Relaxed structures: I4/mmm In(110) on F-43m ZnS(110)

11 cells of In(110) on 6 of ZnS(110), with [3-31] along [1-10]; the film is strained by +3.4% and −2.6% in the plane and −0.4% along its normal. The learned potential PET-MAD placed the film on the substrate, for up to three pairs of terminations. DFT then relaxed up to 6 Å on each side of the interface, with the rest of the substrate held and the rest of the film rigid, and the same atoms of each slab alone.

The interface (In55S60Zn60), relaxed in r2SCAN+rVV10:
175
Lattice="-7.595 0 0 -3.7975 -16.1114 0 0 0 43.2" pbc="T T F"
S -7.597 -11.991 7.103
S -3.799 -11.991 7.103
S -7.597 -6.62 7.103
S -3.799 -6.62 7.103
S -7.597 -1.25 7.103
S -3.799 -1.25 7.103
Zn -9.497 -13.044 7.668
Zn -5.699 -13.044 7.668
Zn -5.699 -7.673 7.668
Zn -1.902 -7.673 7.668
Zn -5.699 -2.303 7.668
Zn -1.902 -2.303 7.668
Zn -7.593 -10.745 9.043
Zn -3.796 -10.745 9.043
Zn -7.593 -5.375 9.043
Zn -3.796 -5.375 9.043
Zn -7.593 -0.004 9.043
Zn -3.796 -0.004 9.043
S -9.493 -14.768 9.145
S -5.695 -14.768 9.145
S -9.493 -9.398 9.145
S -5.695 -9.398 9.145
S -5.695 -4.027 9.145
S -1.898 -4.027 9.145
S -7.594 -12.064 11.002
S -3.796 -12.064 11.002
S -7.594 -6.694 11.002
S -3.796 -6.694 11.002
S -7.594 -1.323 11.002
S -3.796 -1.323 11.002
Zn -9.493 -13.416 11.051
Zn -5.695 -13.416 11.051
Zn -5.695 -8.045 11.051
Zn -1.898 -8.045 11.051
Zn -5.695 -2.675 11.051
Zn -1.898 -2.675 11.051
S -9.494 -14.769 12.922
S -5.696 -14.769 12.922
Zn -7.595 -10.741 12.922
Zn -3.798 -10.741 12.922
S -9.494 -9.398 12.922
S -5.696 -9.398 12.922
Zn -7.595 -5.37 12.922
Zn -3.798 -5.37 12.922
S -5.696 -4.028 12.922
S -1.899 -4.028 12.922
Zn -3.798 0 12.922
Zn 0 0 12.922
Zn -9.494 -13.426 14.821
Zn -5.696 -13.426 14.821
S -7.595 -12.084 14.821
S -3.797 -12.084 14.821
Zn -5.696 -8.056 14.821
Zn -1.899 -8.056 14.821
S -7.595 -6.713 14.821
S -3.797 -6.713 14.821
Zn -5.696 -2.685 14.821
Zn -1.899 -2.685 14.821
S -7.595 -1.343 14.821
S -3.798 -1.343 14.821
S -9.494 -14.769 16.719
S -5.696 -14.769 16.719
Zn -7.595 -10.741 16.719
Zn -3.798 -10.741 16.719
S -9.494 -9.398 16.719
S -5.696 -9.398 16.719
Zn -7.595 -5.37 16.719
Zn -3.798 -5.37 16.719
S -5.696 -4.028 16.719
S -1.899 -4.028 16.719
Zn -3.798 0 16.719
Zn 0 0 16.719
Zn -9.494 -13.426 18.618
Zn -5.696 -13.426 18.618
S -7.595 -12.084 18.618
S -3.797 -12.084 18.618
Zn -5.696 -8.056 18.618
Zn -1.899 -8.056 18.618
S -7.595 -6.713 18.618
S -3.797 -6.713 18.618
Zn -5.696 -2.685 18.618
Zn -1.899 -2.685 18.618
S -7.595 -1.343 18.618
S -3.798 -1.343 18.618
S -9.493 -14.762 20.535
S -5.705 -14.777 20.499
Zn -7.595 -10.733 20.513
Zn -3.799 -10.732 20.499
S -9.498 -9.404 20.492
S -5.694 -9.404 20.516
Zn -7.591 -5.371 20.511
Zn -3.804 -5.363 20.512
S -5.703 -4.026 20.501
S -1.895 -4.034 20.518
Zn -3.806 -0.005 20.521
Zn -0.001 0.002 20.527
Zn -9.47 -13.399 22.435
Zn -5.709 -13.386 22.352
S -3.795 -12.09 22.39
S -7.588 -12.041 22.446
Zn -1.923 -8.009 22.35
S -7.58 -6.762 22.367
S -3.829 -6.716 22.397
Zn -5.733 -2.675 22.387
Zn -1.892 -2.714 22.434
S -3.802 -1.392 22.401
S -7.616 -1.337 22.443
Zn -5.687 -8.125 22.466
S -5.703 -14.776 24.191
Zn -7.522 -10.561 24.248
Zn -3.852 -10.641 24.18
S -9.506 -9.351 24.212
S -5.777 -4.072 24.23
Zn -11.373 -16.081 24.332
S -9.459 -14.782 24.303
Zn -7.633 -5.488 24.278
Zn -3.85 -5.375 24.283
S -1.919 -4.105 24.311
Zn -3.78 -0.055 24.279
S -5.656 -9.267 24.458
In -5.719 -13.545 26.492
In -3.265 -11.935 26.554
In -7.594 -6.88 26.693
In -5.87 -3.261 26.741
In -3.511 -1.276 26.679
In -7.828 -11.411 26.821
In -2.589 -8.824 26.775
In -4.318 -6.384 26.755
In -0.291 -0.956 26.791
In -8.779 -14.363 26.876
In -1.536 -3.92 26.981
In -6.068 -15.545 28.957
In -3.413 -13.877 29.035
In -8.08 -9.213 29.011
In -5.261 -7.937 29.149
In -2.136 -6.245 29.144
In -5.383 -0.401 29.093
In -3.85 -10.674 29.244
In -6.619 -5.072 29.2
In -3.778 -3.369 29.194
In -7.086 -12.369 29.526
In -0.522 -2.101 29.535
In -11.112 -15.983 31.609
In -8.005 -14.519 31.609
In -4.897 -13.054 31.609
In -9.386 -11.589 31.609
In -6.278 -10.125 31.609
In -3.171 -8.66 31.609
In -7.659 -7.195 31.609
In -4.552 -5.731 31.609
In -1.445 -4.266 31.609
In -5.933 -2.801 31.609
In -2.826 -1.337 31.609
In -5.76 -15.256 33.934
In -10.248 -13.792 33.934
In -7.141 -12.327 33.934
In -4.033 -10.862 33.934
In -8.521 -9.398 33.934
In -5.414 -7.933 33.934
In -2.307 -6.468 33.934
In -6.795 -5.004 33.934
In -3.688 -3.539 33.934
In -0.581 -2.074 33.934
In -5.069 -0.61 33.934
In -11.11 -15.985 36.26
In -8.003 -14.52 36.26
In -4.896 -13.055 36.26
In -9.384 -11.591 36.26
In -6.277 -10.126 36.26
In -3.17 -8.661 36.26
In -7.658 -7.197 36.26
In -4.551 -5.732 36.26
In -1.444 -4.267 36.26
In -5.932 -2.803 36.26
In -2.825 -1.338 36.26

The strained slab of I4/mmm In(110) alone (In55), relaxed in r2SCAN+rVV10:
55
Lattice="-7.595 0 0 -3.7975 -16.1114 0 0 0 22.4" pbc="T T F"
In -11.105 -16.031 6.502
In -7.992 -14.562 6.505
In -4.914 -13.109 6.505
In -9.346 -11.627 6.501
In -6.261 -10.169 6.505
In -3.17 -8.715 6.502
In -7.648 -7.239 6.502
In -4.557 -5.784 6.508
In -1.452 -4.316 6.506
In -5.915 -2.846 6.513
In -2.821 -1.383 6.509
In -5.753 -15.307 8.895
In -10.246 -13.835 8.87
In -7.135 -12.369 8.899
In -4.017 -10.92 8.877
In -8.514 -9.436 8.886
In -5.406 -7.984 8.894
In -2.306 -6.518 8.881
In -6.797 -5.049 8.887
In -3.687 -3.59 8.894
In -0.575 -2.123 8.881
In -5.066 -0.648 8.891
In -11.111 -16.031 11.205
In -8.004 -14.566 11.205
In -4.897 -13.102 11.205
In -9.385 -11.637 11.205
In -6.278 -10.172 11.205
In -3.171 -8.708 11.205
In -7.659 -7.243 11.205
In -4.552 -5.778 11.205
In -1.445 -4.314 11.205
In -5.933 -2.849 11.205
In -2.826 -1.384 11.205
In -5.759 -15.304 13.53
In -10.247 -13.839 13.53
In -7.14 -12.375 13.53
In -4.033 -10.91 13.53
In -8.521 -9.445 13.53
In -5.414 -7.981 13.53
In -2.307 -6.516 13.53
In -6.795 -5.051 13.53
In -3.688 -3.587 13.53
In -0.581 -2.122 13.53
In -5.069 -0.657 13.53
In -11.11 -16.032 15.856
In -8.003 -14.568 15.856
In -4.896 -13.103 15.856
In -9.384 -11.638 15.856
In -6.277 -10.174 15.856
In -3.17 -8.709 15.856
In -7.658 -7.244 15.856
In -4.551 -5.78 15.856
In -1.444 -4.315 15.856
In -5.932 -2.85 15.856
In -2.825 -1.386 15.856
